Relaxed structures: Fd-3m Si(111) on Fm-3m Mg2Si(111)

4 cells of Si(111) on 3 of Mg2Si(111), with [1-10] along [1-21]; the film is strained by +0.8% and +0.8% in the plane and −0.3% along its normal. The learned potential PET-MAD placed the film on the substrate, for up to three pairs of terminations. DFT then relaxed up to 6 Å on each side of the interface, with the rest of the substrate held and the rest of the film rigid, and the same atoms of each slab alone.

The interface (H4Mg42Si85), relaxed in r2SCAN+rVV10:
131
Lattice="0 7.7426 0 -6.7053 -3.8713 0 0 0 64" pbc="T T F"
Mg -2.235 -1.288 6.983
Mg -4.47 2.583 6.983
Mg 0 2.583 6.983
Si -4.47 0.001 7.662
Si 0 0.001 7.662
Si -2.235 3.872 7.662
Mg -4.469 -2.58 8.653
Mg -6.704 1.291 8.653
Mg -2.234 1.291 8.653
Mg -6.704 -3.871 10.432
Mg -4.469 0 10.432
Mg -2.234 3.872 10.432
Si -4.47 -2.58 11.365
Si -2.235 1.291 11.365
Si 0.001 5.162 11.365
Mg -2.235 -1.29 12.261
Mg -4.47 2.581 12.261
Mg 0 2.581 12.261
Mg -4.47 -2.581 14.086
Mg -2.235 1.29 14.086
Mg 0 5.162 14.086
Si -2.235 -1.29 14.998
Si -4.47 2.581 14.998
Si 0 2.581 14.998
Mg -4.47 0 15.911
Mg 0 0 15.911
Mg -2.235 3.871 15.911
Mg -2.235 -1.29 17.736
Mg -4.47 2.581 17.736
Mg 0 2.581 17.736
Si -4.47 0 18.648
Si 0 0 18.648
Si -2.235 3.871 18.648
Mg -4.47 -2.581 19.561
Mg -2.235 1.29 19.561
Mg 0 5.162 19.561
Mg -4.47 0 21.386
Mg 0 0 21.386
Mg -2.235 3.871 21.386
Si -4.47 -2.581 22.298
Si -2.235 1.29 22.298
Si 0 5.162 22.298
Mg -2.235 -1.29 23.211
Mg -4.47 2.581 23.211
Mg 0 2.581 23.211
Mg -4.47 -2.581 25.035
Mg -2.235 1.29 25.035
Mg 0 5.162 25.035
Si -4.452 2.597 25.972
Si -0.023 2.588 25.972
Si -2.23 6.428 25.972
Mg -2.235 3.871 26.797
Mg -4.47 0 26.857
Mg 0 0 26.886
Mg -4.446 2.596 28.786
Mg -0.025 2.593 28.787
Mg -2.232 6.423 28.787
Si -4.469 0 29.485
Si -6.705 3.871 29.56
Si -2.234 3.871 30.085
Mg -4.573 -2.493 30.526
Mg -2.259 1.156 30.527
Mg -6.576 1.335 30.528
Si -2.23 3.873 32.608
Si -5.596 -1.903 32.878
Si -2.246 -0.025 32.88
Si -5.549 1.935 32.879
Si -1.136 1.942 33.548
Si -4.449 3.895 33.549
Si -1.101 5.785 33.548
Si -4.463 0.002 33.633
Si -1.114 1.958 35.92
Si -4.445 3.866 35.921
Si -1.127 5.798 35.921
Si -4.464 0.003 35.981
Si -6.704 0.01 36.712
Si -3.338 1.939 36.713
Si -6.699 3.874 36.668
Si -3.35 5.802 36.712
Si -6.698 -3.868 39.06
Si -3.345 -1.932 39.06
Si -6.698 0.004 39.06
Si -3.345 1.939 39.06
Si -5.58 -1.932 39.833
Si -2.227 0.003 39.833
Si -5.58 1.939 39.833
Si -2.227 3.875 39.833
Si -5.581 -1.932 42.187
Si -2.228 0.003 42.187
Si -5.581 1.939 42.187
Si -2.228 3.875 42.187
Si -4.462 0.003 42.96
Si -1.109 1.939 42.96
Si -4.462 3.875 42.96
Si -1.109 5.81 42.96
Si -4.463 0.003 45.314
Si -1.11 1.939 45.314
Si -4.463 3.875 45.314
Si -1.11 5.81 45.314
Si -6.697 0.003 46.087
Si -3.345 1.939 46.087
Si -6.697 3.874 46.087
Si -3.345 5.81 46.087
Si -6.698 -3.868 48.441
Si -3.345 -1.932 48.441
Si -6.698 0.004 48.441
Si -3.345 1.939 48.441
Si -5.58 -1.932 49.214
Si -2.227 0.003 49.214
Si -5.58 1.939 49.214
Si -2.227 3.875 49.214
Si -5.584 -1.932 51.563
Si -2.231 0.003 51.563
Si -5.584 1.939 51.563
Si -2.231 3.875 51.563
Si -4.466 0.003 52.333
Si -1.113 1.939 52.333
Si -4.466 3.874 52.333
Si -1.113 5.81 52.333
Si -4.471 0.005 54.683
Si -1.119 1.941 54.683
Si -4.471 3.876 54.683
Si -1.119 5.812 54.683
Si -3.353 -1.93 55.426
Si -0.001 0.005 55.426
Si -3.353 1.941 55.426
Si -0.001 3.877 55.426
H -3.353 -1.928 56.921
H -0.001 0.007 56.921
H -3.353 1.943 56.921
H -0.001 3.879 56.921

The strained slab of Fd-3m Si(111) alone (H4Si64), relaxed in r2SCAN+rVV10:
68
Lattice="0 7.7426 0 -6.7053 -3.8713 0 0 0 38.4" pbc="T T F"
Si -5.582 -1.94 7.233
Si -2.229 -0.004 7.233
Si -5.582 1.931 7.232
Si -2.229 3.867 7.235
Si -4.464 -0.003 7.827
Si -1.111 1.933 7.827
Si -4.464 3.868 7.826
Si -1.111 5.804 7.827
Si -4.462 0.002 10.207
Si -1.109 1.938 10.207
Si -4.462 3.873 10.207
Si -1.109 5.809 10.207
Si -6.697 0.002 10.969
Si -3.345 1.937 10.969
Si -6.697 3.873 10.969
Si -3.345 5.808 10.968
Si -6.701 -0.002 13.331
Si -3.348 1.934 13.331
Si -6.701 3.869 13.331
Si -3.348 5.805 13.331
Si -5.583 -1.938 14.104
Si -2.23 -0.002 14.104
Si -5.583 1.933 14.104
Si -2.23 3.869 14.104
Si -5.584 -1.938 16.458
Si -2.231 -0.002 16.458
Si -5.584 1.934 16.458
Si -2.231 3.869 16.458
Si -4.465 -0.002 17.23
Si -1.113 1.933 17.23
Si -4.465 3.869 17.23
Si -1.113 5.805 17.23
Si -4.466 -0.002 19.585
Si -1.113 1.934 19.585
Si -4.466 3.869 19.585
Si -1.113 5.805 19.585
Si -6.7 -0.002 20.357
Si -3.348 1.933 20.357
Si -6.7 3.869 20.357
Si -3.348 5.805 20.357
Si -6.701 -0.002 22.712
Si -3.348 1.934 22.712
Si -6.701 3.869 22.712
Si -3.348 5.805 22.712
Si -5.583 -1.938 23.484
Si -2.23 -0.002 23.484
Si -5.583 1.933 23.484
Si -2.23 3.869 23.484
Si -5.587 -1.938 25.834
Si -2.235 -0.002 25.834
Si -5.587 1.934 25.834
Si -2.235 3.869 25.834
Si -4.469 -0.002 26.603
Si -1.117 1.934 26.603
Si -4.469 3.869 26.603
Si -1.117 5.805 26.603
Si -4.474 -0.001 28.954
Si -1.122 1.935 28.954
Si -4.474 3.871 28.954
Si -1.122 5.806 28.954
Si -3.356 -1.936 29.697
Si -0.004 0 29.697
Si -3.356 1.936 29.697
Si -0.004 3.871 29.697
H -3.356 -1.934 31.192
H -0.004 0.002 31.192
H -3.356 1.938 31.192
H -0.004 3.873 31.192
